Relaxed structures from a DFT study of interstitial H at the coincidence interface of RuAl(110) with Ta-terminated WC-type TaN(0001)

They can include metastable forms and reference structures, such as a clean host or a free molecule. Learned potentials proposed many of the starting structures, and made any amorphous part.

A periodic cell (Al72HN60Ru72Ta80), relaxed in r2SCAN with the first 64 atoms held:
285
Lattice="5.9655 8.4365 0 -11.931 8.4365 0 0.6049 -0.4314 24.0188" pbc="T T T"
Ru -0.198 3.877 0.05
Ru 2.674 3.873 0.046
Ru -9.371 7.977 0.029
Ru 2.785 8.096 0.05
Ru 5.657 8.091 0.046
Ru -6.388 12.195 0.029
Ru -3.021 3.96 0.136
Ru -6.536 7.944 0.085
Ru -0.039 8.178 0.136
Ru -3.553 12.163 0.085
Al -7.869 5.762 0.229
Al -4.887 9.981 0.229
Al 1.196 1.733 0.281
Al -4.742 5.963 0.293
Al 4.179 5.951 0.281
Al -1.648 6.105 0.28
Al -1.759 10.181 0.293
Al 1.334 10.323 0.28
Al -1.744 1.773 0.514
Al 1.239 5.992 0.514
Al -7.832 10.123 0.498
Al -4.849 14.341 0.498
N -7.121 5.087 20.329
N -4.138 9.305 20.329
N 0.288 2.91 20.411
N 2.993 4.179 20.408
N -2.124 4.574 20.388
N 0.577 5.854 20.417
N -4.454 6.329 20.361
N -9.497 6.762 20.38
N 3.271 7.128 20.411
N -1.829 7.568 20.38
N -6.803 8.029 20.374
N 5.976 8.397 20.408
N 0.858 8.792 20.388
N -9.223 9.69 20.395
N 3.56 10.072 20.417
N -1.472 10.547 20.361
N -6.514 10.981 20.38
N 1.154 11.786 20.38
N -3.82 12.247 20.374
N -6.24 13.908 20.395
Ta -5.48 4.962 21.841
Ta -7.744 6.663 21.811
Ta -5.074 7.925 21.828
Ta -2.498 9.18 21.841
Ta -4.761 10.881 21.811
Ta -2.091 12.143 21.828
Ta -0.699 1.495 21.908
Ta 2.005 2.802 21.868
Ta -3.192 3.158 21.86
Ta -0.463 4.375 21.855
Ta 2.284 5.713 21.908
Ta -2.798 6.119 21.855
Ta 4.987 7.02 21.868
Ta -0.21 7.376 21.86
Ta -10.173 8.265 21.854
Ta 2.52 8.593 21.855
Ta -7.499 9.578 21.879
Ta 0.185 10.337 21.855
Ta -7.19 12.484 21.854
Ta -4.517 13.796 21.879
Ru -2.602 7.623 24.012
Ru 0.381 11.841 24.012
Al -4.74 3.883 2.288
Ru -6.283 5.934 2.281
Ru -3.243 5.974 2.318
Al -10.756 8.019 2.331
Al -4.776 8.024 2.267
Al -1.758 8.101 2.288
Ru -6.264 10.118 2.334
Ru -3.3 10.152 2.28
Ru -0.26 10.193 2.319
Al -7.774 12.237 2.332
Al -1.793 12.242 2.268
Ru -3.281 14.336 2.335
Ru -0.245 1.741 2.408
Al -1.72 3.864 2.388
Al 1.21 3.88 2.355
Ru -0.289 5.99 2.384
Ru 2.738 5.959 2.409
Al -7.818 8.031 2.36
Al 1.263 8.082 2.387
Al 4.191 8.098 2.353
Ru -9.309 10.165 2.389
Ru 2.694 10.209 2.384
Al -4.835 12.249 2.36
Ru -6.326 14.383 2.389
Al -7.751 5.934 4.446
Al -4.768 5.946 4.43
Ru -9.263 8.046 4.432
Ru -6.253 8.04 4.407
Ru -3.273 8.055 4.41
Ru -0.287 8.073 4.448
Al -4.767 10.152 4.444
Al -1.785 10.164 4.43
Ru -6.281 12.265 4.434
Ru -3.271 12.258 4.409
Ru -0.29 12.274 4.41
Al -1.778 1.748 4.51
Al 1.188 1.741 4.533
Ru 2.691 3.844 4.458
Ru -3.27 3.855 4.45
Ru -0.29 3.862 4.479
Al -1.784 5.965 4.5
Al 1.206 5.966 4.51
Al 4.171 5.959 4.536
Ru 2.693 8.08 4.478
Ru 5.67 8.063 4.453
Al -7.754 10.151 4.458
Al 1.2 10.183 4.501
Al -4.772 14.37 4.46
Al -4.768 3.83 6.548
Ru -6.267 5.931 6.55
Al -7.749 8.048 6.485
Al -4.774 8.044 6.525
Al -1.782 8.048 6.542
Al -10.736 8.071 6.539
Ru -3.284 10.149 6.549
Al -4.772 12.266 6.49
Al -1.788 12.262 6.525
Ru -0.303 1.753 6.617
Al -1.792 3.856 6.602
Al 1.197 3.855 6.564
Ru -3.286 5.942 6.586
Ru -0.288 5.962 6.623
Ru 2.681 5.97 6.62
Al 1.192 8.074 6.601
Al 4.18 8.073 6.564
Ru -9.225 10.178 6.576
Ru -6.261 10.155 6.556
Ru -0.303 10.161 6.586
Ru 2.694 10.18 6.624
Al -7.742 12.29 6.553
Ru -6.241 14.394 6.579
Ru -3.28 14.374 6.561
Al -4.841 5.923 8.642
Ru -9.21 8.053 8.605
Ru -6.322 8.051 8.63
Al -1.854 10.143 8.643
Ru -6.208 12.267 8.635
Ru -3.334 12.266 8.622
Al 1.26 1.754 8.658
Ru -3.306 3.836 8.741
Ru -0.266 3.872 8.722
Ru 2.689 3.88 8.665
Al -7.764 5.907 8.668
Al -1.796 5.917 8.746
Al 4.247 5.967 8.66
Ru -3.274 8.006 8.658
Ru -0.322 8.054 8.739
Ru 2.716 8.09 8.722
Ru 5.671 8.097 8.664
Al -4.776 10.122 8.664
Al 1.185 10.138 8.746
Al -7.741 10.2 8.672
Ru -0.297 12.229 8.669
Al -4.758 14.412 8.682
Al -1.767 1.779 8.762
Al 1.215 5.997 8.761
Al -4.815 7.997 10.498
Al -10.698 8.1 10.524
Al -1.858 12.237 10.512
Al -7.719 12.325 10.528
Al -1.767 3.861 10.741
Al -7.821 8.043 10.689
Al 1.213 8.082 10.741
Al -4.752 12.276 10.742
Al -4.889 3.65 10.788
Al 1.332 4.002 10.766
Al -1.9 7.869 10.785
Al 4.318 8.218 10.766
Ru -0.04 1.86 10.914
Ru -3.555 5.833 10.929
Ru 2.939 6.081 10.915
Ru -0.572 10.06 10.929
Ru -6.267 10.22 10.923
Ru -6.39 5.88 10.999
Ru -0.231 5.947 11.04
Ru -3.395 10.08 10.985
Ru -9.145 10.202 10.981
Ru 2.753 10.164 11.042
Ru -6.165 14.417 10.991
Ru -3.298 14.403 10.972
H -6.322 8.78 11.916
Ta -10.246 8.252 13.149
Ta -2.128 12.114 13.149
Ta -0.803 1.467 13.21
Ta 1.922 2.692 13.206
Ta -3.09 3.265 13.211
Ta -0.411 4.423 13.206
Ta -5.351 4.971 13.223
Ta 2.177 5.685 13.21
Ta -2.675 6.221 13.209
Ta -7.796 6.571 13.178
Ta 4.902 6.908 13.208
Ta -0.107 7.483 13.211
Ta -5.092 7.892 13.163
Ta 2.571 8.642 13.205
Ta -2.371 9.193 13.221
Ta -7.552 9.553 13.199
Ta 0.301 10.444 13.207
Ta -4.795 10.814 13.192
Ta -7.265 12.468 13.152
Ta -4.563 13.776 13.178
N -7.107 5.078 14.649
N -6.835 8.009 14.642
N 5.948 8.386 14.65
N -9.254 9.668 14.649
N -6.55 10.939 14.642
N -3.852 12.228 14.638
N -6.274 13.885 14.648
N -3.568 15.155 14.637
N 0.261 2.881 14.68
N -4.733 3.391 14.71
N 2.963 4.168 14.651
N -2.066 4.629 14.693
N 0.557 5.869 14.684
N -4.411 6.34 14.658
N 3.243 7.1 14.68
N -1.749 7.609 14.71
N 0.916 8.848 14.692
N -4.119 9.298 14.655
N 3.54 10.087 14.683
N -1.429 10.559 14.656
Ta -0.705 1.501 16.098
Ta 1.981 2.775 16.088
Ta -3.069 3.216 16.102
Ta -0.398 4.461 16.101
Ta -5.442 4.926 16.087
Ta 2.277 5.719 16.098
Ta -2.759 6.183 16.095
Ta -7.836 6.607 16.065
Ta 4.963 6.993 16.087
Ta -0.086 7.434 16.102
Ta -5.142 7.881 16.06
Ta -10.243 8.264 16.063
Ta 2.584 8.679 16.1
Ta -2.458 9.144 16.088
Ta -7.547 9.544 16.074
Ta 0.223 10.401 16.094
Ta -4.853 10.826 16.068
Ta -2.16 12.098 16.056
Ta -7.26 12.483 16.064
Ta -4.565 13.763 16.07
N 0.295 2.909 17.541
N 2.985 4.185 17.533
N -2.083 4.612 17.538
N -7.141 5.061 17.504
N 0.598 5.867 17.543
N -4.456 6.329 17.516
N 3.277 7.128 17.541
N -1.778 7.579 17.532
N -6.838 8.017 17.507
N 5.969 8.403 17.532
N 0.9 8.831 17.538
N -4.157 9.279 17.506
N -9.237 9.676 17.522
N 3.581 10.085 17.543
N -1.473 10.548 17.516
N -6.552 10.956 17.512
N 1.204 11.797 17.532
N -3.855 12.235 17.507
N -6.254 13.894 17.521
N -3.569 15.174 17.511
Ta -7.831 6.616 18.94
Ta -5.144 7.881 18.944
Ta -4.848 10.834 18.941
Ta -2.162 12.099 18.943
Ta -0.701 1.505 18.996
Ta 1.992 2.781 18.976
Ta -3.088 3.194 18.977
Ta -0.405 4.459 18.983
Ta -5.451 4.919 18.954
Ta 2.282 5.724 18.996
Ta -2.779 6.162 18.967
Ta 4.975 6.999 18.976
Ta -0.105 7.412 18.978
Ta -10.229 8.283 18.964
Ta 2.578 8.678 18.983
Ta -2.468 9.137 18.954
Ta -7.535 9.562 18.969
Ta 0.204 10.38 18.966
Ta -7.246 12.501 18.965
Ta -4.552 13.78 18.968

A periodic cell (Al72HN60Ru72Ta80), relaxed in r2SCAN with the first 64 atoms held:
285
Lattice="5.9655 8.4365 0 -11.931 8.4365 0 0.6049 -0.4314 24.0188" pbc="T T T"
Ru -0.198 3.877 0.05
Ru 2.674 3.873 0.046
Ru -9.371 7.977 0.029
Ru 2.785 8.096 0.05
Ru 5.657 8.091 0.046
Ru -6.388 12.195 0.029
Ru -3.021 3.96 0.136
Ru -6.536 7.944 0.085
Ru -0.039 8.178 0.136
Ru -3.553 12.163 0.085
Al -7.869 5.762 0.229
Al -4.887 9.981 0.229
Al 1.196 1.733 0.281
Al -4.742 5.963 0.293
Al 4.179 5.951 0.281
Al -1.648 6.105 0.28
Al -1.759 10.181 0.293
Al 1.334 10.323 0.28
Al -1.744 1.773 0.514
Al 1.239 5.992 0.514
Al -7.832 10.123 0.498
Al -4.849 14.341 0.498
N -7.121 5.087 20.329
N -4.138 9.305 20.329
N 0.288 2.91 20.411
N 2.993 4.179 20.408
N -2.124 4.574 20.388
N 0.577 5.854 20.417
N -4.454 6.329 20.361
N -9.497 6.762 20.38
N 3.271 7.128 20.411
N -1.829 7.568 20.38
N -6.803 8.029 20.374
N 5.976 8.397 20.408
N 0.858 8.792 20.388
N -9.223 9.69 20.395
N 3.56 10.072 20.417
N -1.472 10.547 20.361
N -6.514 10.981 20.38
N 1.154 11.786 20.38
N -3.82 12.247 20.374
N -6.24 13.908 20.395
Ta -5.48 4.962 21.841
Ta -7.744 6.663 21.811
Ta -5.074 7.925 21.828
Ta -2.498 9.18 21.841
Ta -4.761 10.881 21.811
Ta -2.091 12.143 21.828
Ta -0.699 1.495 21.908
Ta 2.005 2.802 21.868
Ta -3.192 3.158 21.86
Ta -0.463 4.375 21.855
Ta 2.284 5.713 21.908
Ta -2.798 6.119 21.855
Ta 4.987 7.02 21.868
Ta -0.21 7.376 21.86
Ta -10.173 8.265 21.854
Ta 2.52 8.593 21.855
Ta -7.499 9.578 21.879
Ta 0.185 10.337 21.855
Ta -7.19 12.484 21.854
Ta -4.517 13.796 21.879
Ru -2.602 7.623 24.012
Ru 0.381 11.841 24.012
Al -4.74 3.882 2.288
Ru -6.282 5.934 2.281
Ru -3.243 5.974 2.319
Al -10.757 8.018 2.332
Al -4.775 8.023 2.267
Al -1.757 8.1 2.288
Ru -6.263 10.117 2.334
Ru -3.299 10.151 2.281
Ru -0.26 10.191 2.319
Al -7.774 12.236 2.332
Al -1.792 12.241 2.266
Ru -3.28 14.335 2.334
Ru -0.245 1.74 2.409
Al -1.721 3.863 2.389
Al 1.21 3.88 2.355
Ru -0.289 5.99 2.384
Ru 2.738 5.958 2.409
Al -7.817 8.031 2.36
Al 1.262 8.081 2.389
Al 4.192 8.098 2.355
Ru -9.309 10.164 2.389
Ru 2.694 10.208 2.384
Al -4.835 12.249 2.359
Ru -6.326 14.382 2.389
Ru -3.271 3.852 4.45
Al -7.749 5.933 4.445
Al -4.768 5.944 4.43
Ru -9.263 8.045 4.433
Ru -6.252 8.038 4.408
Ru -3.272 8.054 4.41
Al -4.767 10.151 4.446
Al -1.784 10.162 4.43
Ru -6.28 12.263 4.433
Ru -3.268 12.256 4.406
Ru -0.289 12.272 4.41
Al -1.778 1.746 4.51
Al 1.19 1.739 4.535
Ru 2.691 3.843 4.457
Ru -0.289 3.86 4.478
Al -1.784 5.962 4.501
Al 1.205 5.964 4.51
Al 4.173 5.958 4.536
Ru -0.288 8.07 4.451
Ru 2.693 8.078 4.479
Ru 5.674 8.06 4.458
Al -7.752 10.15 4.459
Al 1.199 10.18 4.501
Al -4.769 14.368 4.459
Al -4.768 3.826 6.547
Al -7.752 8.046 6.485
Al -4.771 8.041 6.525
Al -1.785 8.044 6.548
Ru -3.283 10.146 6.55
Al -7.743 12.288 6.549
Al -4.764 12.264 6.48
Al -1.787 12.259 6.524
Ru -0.302 1.749 6.616
Al -1.792 3.852 6.599
Al 1.198 3.852 6.564
Ru -6.267 5.928 6.55
Ru -3.287 5.939 6.586
Ru -0.288 5.958 6.624
Ru 2.682 5.967 6.618
Al -10.724 8.069 6.551
Al 1.192 8.07 6.602
Al 4.181 8.069 6.564
Ru -9.221 10.176 6.575
Ru -6.259 10.154 6.561
Ru -0.303 10.156 6.587
Ru 2.694 10.176 6.624
Ru -6.236 14.393 6.578
Ru -3.274 14.372 6.56
Al -4.84 5.92 8.645
Ru -6.32 8.046 8.622
Ru -9.185 8.053 8.626
Al -1.856 10.137 8.645
Ru -6.196 12.273 8.616
Ru -3.335 12.263 8.62
Al 1.253 1.743 8.652
Ru -3.306 3.832 8.74
Ru -0.27 3.87 8.72
Ru 2.691 3.87 8.667
Al -7.762 5.902 8.671
Al -1.799 5.918 8.746
Al 4.245 5.966 8.655
Ru -3.282 8.005 8.668
Ru -0.322 8.05 8.741
Ru 2.717 8.085 8.723
Ru 5.671 8.09 8.664
Al -4.778 10.119 8.669
Al 1.185 10.134 8.747
Al -7.728 10.199 8.684
Ru -0.298 12.222 8.667
Al -4.744 14.42 8.681
Al -1.767 1.774 8.761
Al 1.217 5.991 8.761
Al -4.846 8.013 10.511
Al -10.696 8.09 10.521
Al -1.86 12.229 10.511
Al -7.685 12.34 10.501
Al -1.772 3.862 10.74
Al -7.734 8.062 10.748
Al 1.215 8.076 10.74
Al -4.751 12.281 10.739
Al -4.888 3.65 10.786
Al 1.321 3.992 10.761
Al -1.907 7.869 10.786
Al 4.312 8.213 10.765
Ru -0.053 1.858 10.915
Ru -3.555 5.84 10.926
Ru 2.942 6.064 10.915
Ru -0.573 10.055 10.928
Ru -9.184 10.154 10.913
Ru -6.383 5.859 10.986
Ru -0.231 5.947 11.042
Ru -3.404 10.079 10.987
Ru -6.265 10.213 10.975
Ru 2.751 10.162 11.042
Ru -6.158 14.422 10.996
Ru -3.282 14.413 10.977
H -8.347 11.09 12.259
Ta -5.115 7.893 13.148
Ta -10.248 8.254 13.148
Ta -2.125 12.112 13.149
Ta -0.814 1.469 13.209
Ta 1.902 2.702 13.226
Ta -3.092 3.268 13.211
Ta -0.413 4.422 13.204
Ta -5.357 4.971 13.221
Ta 2.181 5.687 13.212
Ta -2.686 6.224 13.205
Ta -7.783 6.586 13.18
Ta 4.904 6.922 13.21
Ta -0.109 7.484 13.21
Ta 2.566 8.642 13.206
Ta -2.374 9.191 13.22
Ta -7.531 9.536 13.205
Ta 0.297 10.444 13.207
Ta -4.801 10.806 13.181
Ta -7.24 12.5 13.164
Ta -4.549 13.784 13.177
N -7.107 5.081 14.648
N -6.833 8.017 14.639
N 5.947 8.389 14.649
N -4.125 9.299 14.648
N -9.254 9.669 14.648
N -6.547 10.943 14.643
N -3.849 12.233 14.638
N -6.272 13.887 14.646
N -3.566 15.159 14.639
N 0.26 2.881 14.678
N -4.735 3.391 14.71
N 2.964 4.174 14.657
N -2.069 4.629 14.691
N 0.555 5.87 14.683
N -4.414 6.341 14.655
N 3.243 7.102 14.68
N -1.752 7.609 14.708
N 0.913 8.848 14.692
N 3.536 10.089 14.685
N -1.432 10.558 14.656
Ta -0.707 1.502 16.099
Ta 1.981 2.776 16.091
Ta -3.071 3.217 16.102
Ta -0.4 4.462 16.1
Ta -5.443 4.927 16.086
Ta 2.276 5.722 16.1
Ta -2.761 6.183 16.093
Ta -7.836 6.609 16.065
Ta 4.963 6.995 16.088
Ta -0.088 7.435 16.101
Ta -5.141 7.882 16.056
Ta -10.242 8.265 16.063
Ta 2.583 8.68 16.101
Ta -2.46 9.145 16.086
Ta -7.546 9.548 16.076
Ta 0.222 10.402 16.094
Ta -4.852 10.828 16.066
Ta -2.16 12.1 16.055
Ta -7.26 12.485 16.069
Ta -4.563 13.765 16.07
N 0.294 2.91 17.542
N 2.985 4.186 17.534
N -2.083 4.613 17.537
N -7.141 5.062 17.504
N 0.596 5.868 17.543
N -4.456 6.33 17.515
N -9.534 6.739 17.511
N 3.277 7.129 17.541
N -1.779 7.579 17.531
N -6.838 8.018 17.507
N 5.969 8.404 17.532
N 0.899 8.831 17.538
N -4.158 9.28 17.504
N -9.237 9.678 17.523
N 3.58 10.086 17.543
N -1.474 10.548 17.515
N -6.551 10.957 17.513
N 1.204 11.798 17.532
N -3.855 12.237 17.506
N -6.253 13.896 17.522
Ta -7.831 6.616 18.94
Ta -5.144 7.881 18.943
Ta -4.848 10.835 18.94
Ta -2.162 12.1 18.942
Ta -0.701 1.506 18.996
Ta 1.991 2.782 18.977
Ta -3.088 3.194 18.977
Ta -0.405 4.46 18.983
Ta -5.451 4.919 18.954
Ta 2.281 5.724 18.997
Ta -2.779 6.162 18.966
Ta 4.975 7 18.976
Ta -0.106 7.413 18.977
Ta -10.228 8.283 18.965
Ta 2.577 8.678 18.983
Ta -2.468 9.138 18.954
Ta -7.534 9.562 18.97
Ta 0.203 10.381 18.966
Ta -7.245 12.502 18.965
Ta -4.551 13.78 18.968

A periodic cell (Al72HN60Ru72Ta80), relaxed in r2SCAN with the first 64 atoms held:
285
Lattice="5.9655 8.4365 0 -11.931 8.4365 0 0.6049 -0.4314 24.0188" pbc="T T T"
Ru -0.198 3.877 0.05
Ru 2.674 3.873 0.046
Ru -9.371 7.977 0.029
Ru 2.785 8.096 0.05
Ru 5.657 8.091 0.046
Ru -6.388 12.195 0.029
Ru -3.021 3.96 0.136
Ru -6.536 7.944 0.085
Ru -0.039 8.178 0.136
Ru -3.553 12.163 0.085
Al -7.869 5.762 0.229
Al -4.887 9.981 0.229
Al 1.196 1.733 0.281
Al -4.742 5.963 0.293
Al 4.179 5.951 0.281
Al -1.648 6.105 0.28
Al -1.759 10.181 0.293
Al 1.334 10.323 0.28
Al -1.744 1.773 0.514
Al 1.239 5.992 0.514
Al -7.832 10.123 0.498
Al -4.849 14.341 0.498
N -7.121 5.087 20.329
N -4.138 9.305 20.329
N 0.288 2.91 20.411
N 2.993 4.179 20.408
N -2.124 4.574 20.388
N 0.577 5.854 20.417
N -4.454 6.329 20.361
N -9.497 6.762 20.38
N 3.271 7.128 20.411
N -1.829 7.568 20.38
N -6.803 8.029 20.374
N 5.976 8.397 20.408
N 0.858 8.792 20.388
N -9.223 9.69 20.395
N 3.56 10.072 20.417
N -1.472 10.547 20.361
N -6.514 10.981 20.38
N 1.154 11.786 20.38
N -3.82 12.247 20.374
N -6.24 13.908 20.395
Ta -5.48 4.962 21.841
Ta -7.744 6.663 21.811
Ta -5.074 7.925 21.828
Ta -2.498 9.18 21.841
Ta -4.761 10.881 21.811
Ta -2.091 12.143 21.828
Ta -0.699 1.495 21.908
Ta 2.005 2.802 21.868
Ta -3.192 3.158 21.86
Ta -0.463 4.375 21.855
Ta 2.284 5.713 21.908
Ta -2.798 6.119 21.855
Ta 4.987 7.02 21.868
Ta -0.21 7.376 21.86
Ta -10.173 8.265 21.854
Ta 2.52 8.593 21.855
Ta -7.499 9.578 21.879
Ta 0.185 10.337 21.855
Ta -7.19 12.484 21.854
Ta -4.517 13.796 21.879
Ru -2.602 7.623 24.012
Ru 0.381 11.841 24.012
Al -4.739 3.881 2.286
Ru -6.28 5.932 2.281
Ru -3.241 5.972 2.318
Al -10.755 8.016 2.333
Al -4.773 8.022 2.266
Al -1.755 8.099 2.288
Ru -6.262 10.115 2.334
Ru -3.297 10.15 2.281
Ru -0.258 10.19 2.318
Al -7.772 12.234 2.331
Al -1.789 12.24 2.265
Ru -3.279 14.334 2.334
Ru -0.243 1.738 2.409
Al -1.718 3.862 2.388
Al 1.211 3.878 2.354
Ru -0.287 5.988 2.384
Ru 2.74 5.956 2.409
Al -7.815 8.029 2.36
Al 1.265 8.08 2.389
Al 4.194 8.097 2.355
Ru -9.308 10.162 2.389
Ru 2.696 10.207 2.384
Al -4.833 12.247 2.359
Ru -6.324 14.38 2.389
Ru -3.268 3.85 4.447
Al -7.744 5.931 4.445
Al -4.764 5.942 4.43
Ru -9.258 8.043 4.433
Ru -6.248 8.036 4.407
Ru -3.268 8.051 4.41
Al -4.762 10.149 4.444
Al -1.78 10.159 4.429
Ru -6.276 12.261 4.431
Ru -3.262 12.254 4.404
Ru -0.285 12.27 4.409
Al -1.774 1.742 4.511
Al 1.192 1.736 4.536
Ru 2.694 3.839 4.455
Ru -0.286 3.857 4.478
Al -1.781 5.959 4.5
Al 1.209 5.961 4.509
Al 4.176 5.955 4.535
Ru -0.283 8.068 4.451
Ru 2.697 8.075 4.479
Ru 5.676 8.058 4.458
Al -7.749 10.147 4.459
Al 1.203 10.177 4.502
Al -4.766 14.366 4.459
Al -4.763 3.822 6.547
Al -7.743 8.044 6.484
Al -4.766 8.038 6.525
Al -1.78 8.039 6.547
Al -10.72 8.066 6.549
Ru -3.276 10.141 6.549
Al -7.74 12.284 6.545
Al -4.752 12.261 6.472
Al -1.781 12.256 6.523
Ru -0.297 1.746 6.62
Al -1.793 3.848 6.593
Al 1.207 3.848 6.564
Ru -6.26 5.925 6.551
Ru -3.283 5.935 6.586
Ru -0.285 5.954 6.622
Ru 2.687 5.961 6.615
Al 1.199 8.065 6.605
Al 4.185 8.066 6.568
Ru -9.216 10.172 6.578
Ru -6.251 10.152 6.558
Ru -0.298 10.151 6.588
Ru 2.698 10.171 6.625
Ru -6.231 14.389 6.578
Ru -3.268 14.371 6.559
Al -4.834 5.914 8.646
Ru -9.179 8.05 8.625
Ru -6.313 8.039 8.622
Al -1.85 10.132 8.646
Ru -6.18 12.265 8.601
Ru -3.328 12.258 8.618
Al 1.27 1.745 8.66
Ru -3.3 3.827 8.741
Ru -0.272 3.859 8.706
Ru 2.704 3.873 8.672
Al -7.755 5.897 8.671
Al -1.793 5.912 8.748
Al 4.257 5.961 8.656
Ru -3.274 7.998 8.668
Ru -0.318 8.044 8.742
Ru 2.724 8.07 8.731
Ru 5.687 8.088 8.666
Al -4.769 10.11 8.668
Al 1.194 10.126 8.747
Al -7.724 10.191 8.676
Ru -0.291 12.217 8.667
Al -4.736 14.416 8.682
Al -1.767 1.761 8.761
Al 1.217 5.984 8.754
Al -4.836 8.006 10.511
Al -10.676 8.095 10.525
Al -1.854 12.227 10.51
Al -7.64 12.285 10.483
Al -1.76 3.85 10.74
Al 1.279 3.961 10.725
Al -7.734 8.051 10.739
Al 1.217 8.074 10.743
Al -4.745 12.272 10.735
Al -4.882 3.643 10.786
Al -1.901 7.863 10.787
Al 4.316 8.197 10.761
Ru -0.048 1.828 10.908
Ru -3.55 5.832 10.929
Ru 2.937 6.053 10.892
Ru -0.569 10.051 10.929
Ru -6.379 5.858 10.989
Ru -0.219 5.941 11.043
Ru -3.397 10.078 10.987
Ru -9.142 10.204 10.995
Ru -6.261 10.184 10.976
Ru 2.759 10.153 11.045
Ru -6.15 14.418 10.984
Ru -3.278 14.412 10.979
H 3.144 4.611 11.963
Ta -5.111 7.894 13.148
Ta -2.128 12.114 13.148
Ta -0.808 1.467 13.213
Ta 1.905 2.678 13.209
Ta -3.092 3.267 13.212
Ta -0.413 4.426 13.207
Ta -5.356 4.971 13.221
Ta 2.165 5.703 13.243
Ta -2.685 6.225 13.209
Ta -7.785 6.588 13.181
Ta 4.908 6.919 13.213
Ta -0.112 7.489 13.213
Ta -10.249 8.251 13.151
Ta 2.569 8.649 13.209
Ta -2.373 9.19 13.221
Ta -7.545 9.56 13.174
Ta 0.296 10.446 13.208
Ta -4.802 10.802 13.179
Ta -7.267 12.471 13.151
Ta -4.561 13.779 13.173
N -7.11 5.081 14.647
N -6.835 8.015 14.636
N -4.127 9.3 14.647
N -9.259 9.667 14.647
N -6.55 10.943 14.634
N -3.853 12.233 14.636
N -6.274 13.888 14.648
N -3.569 15.157 14.637
N 0.256 2.882 14.684
N -4.736 3.391 14.711
N 2.957 4.171 14.659
N -2.07 4.63 14.692
N 0.551 5.876 14.692
N -4.416 6.341 14.655
N 3.24 7.104 14.686
N -1.754 7.61 14.712
N 5.942 8.386 14.653
N 0.912 8.85 14.694
N 3.536 10.089 14.686
N -1.434 10.56 14.656
Ta -0.709 1.502 16.101
Ta 1.978 2.775 16.089
Ta -3.072 3.217 16.103
Ta -0.402 4.462 16.103
Ta -5.445 4.927 16.086
Ta 2.274 5.721 16.107
Ta -2.763 6.184 16.095
Ta -7.838 6.61 16.064
Ta 4.961 6.994 16.09
Ta -0.091 7.438 16.105
Ta -5.145 7.883 16.055
Ta -10.245 8.265 16.063
Ta 2.581 8.681 16.104
Ta -2.463 9.146 16.087
Ta -7.549 9.547 16.067
Ta 0.22 10.403 16.095
Ta -4.855 10.829 16.063
Ta -2.162 12.101 16.055
Ta -7.262 12.485 16.064
Ta -4.566 13.764 16.068
N 0.293 2.911 17.542
N 2.985 4.185 17.535
N -2.085 4.614 17.539
N -7.142 5.062 17.503
N 0.595 5.868 17.546
N -4.458 6.331 17.515
N 3.276 7.129 17.544
N -1.781 7.58 17.532
N -6.84 8.019 17.504
N 5.967 8.403 17.534
N 0.897 8.833 17.54
N -4.16 9.281 17.503
N -9.238 9.677 17.521
N 3.578 10.086 17.544
N -1.476 10.549 17.515
N -6.553 10.957 17.51
N 1.202 11.798 17.532
N -3.857 12.237 17.505
N -6.255 13.895 17.521
N -3.57 15.175 17.51
Ta -7.832 6.616 18.939
Ta -5.146 7.882 18.942
Ta -4.849 10.835 18.939
Ta -2.163 12.1 18.942
Ta -0.702 1.506 18.997
Ta 1.991 2.781 18.977
Ta -3.089 3.195 18.978
Ta -0.406 4.46 18.984
Ta -5.452 4.92 18.954
Ta 2.281 5.724 18.998
Ta -2.78 6.163 18.967
Ta 4.974 7 18.977
Ta -0.107 7.413 18.979
Ta -10.229 8.283 18.964
Ta 2.577 8.678 18.984
Ta -2.469 9.138 18.954
Ta -7.535 9.562 18.967
Ta 0.202 10.381 18.967
Ta -7.246 12.501 18.964
Ta -4.552 13.78 18.968
